Relaxed structures: ZnTe/MgS on CdS(110)

Each layer is strained to the substrate's lattice, and an alloy is one quasirandom cell.

Bulk ZnTe, strained in its (110) plane (ZnTe), relaxed in r2SCAN+rVV10:
{"group": "Imm2", "cell": {"a": 4.146, "b": 4.433, "c": 5.863}, "sites": [["Te", "2b", 0, 0.5, 0.2435], ["Zn", "2a", 0, 0, 0.0065]]}

A superlattice of the two layers (8 Mg, 8 S, 8 Te and 8 Zn atoms), relaxed in r2SCAN:
32
Lattice="4.1458 0 0 0 5.863 0 0 0 33.2238" pbc="T T T"
Zn 4.144 0.183 1.031
Te 2.071 4.476 1.117
Te 4.144 1.564 3.28
Zn 2.071 3.118 3.346
Zn 4.145 0.184 5.508
Te 2.072 4.505 5.553
Te 0 1.571 7.737
Zn 2.073 3.115 7.77
Zn 0.002 0.184 9.954
Te 2.074 4.503 9.988
Te 0.003 1.573 12.175
Zn 2.076 3.118 12.217
Zn 0.003 0.189 14.384
Te 2.076 4.496 14.449
Te 0.002 1.546 16.616
Zn 2.075 3.117 16.703
S 2.074 4.327 18.72
Mg 0.001 5.669 18.778
Mg 2.073 2.745 20.621
S 0 1.362 20.676
S 2.072 4.282 22.563
Mg 0 5.685 22.6
S 4.145 1.355 24.528
Mg 2.072 2.757 24.502
S 2.072 4.286 26.437
Mg 4.145 5.689 26.463
S 4.145 1.351 28.401
Mg 2.072 2.754 28.364
S 2.072 4.294 30.287
Mg 4.144 5.676 30.341
S 4.144 1.396 32.24
Mg 2.071 2.736 32.182
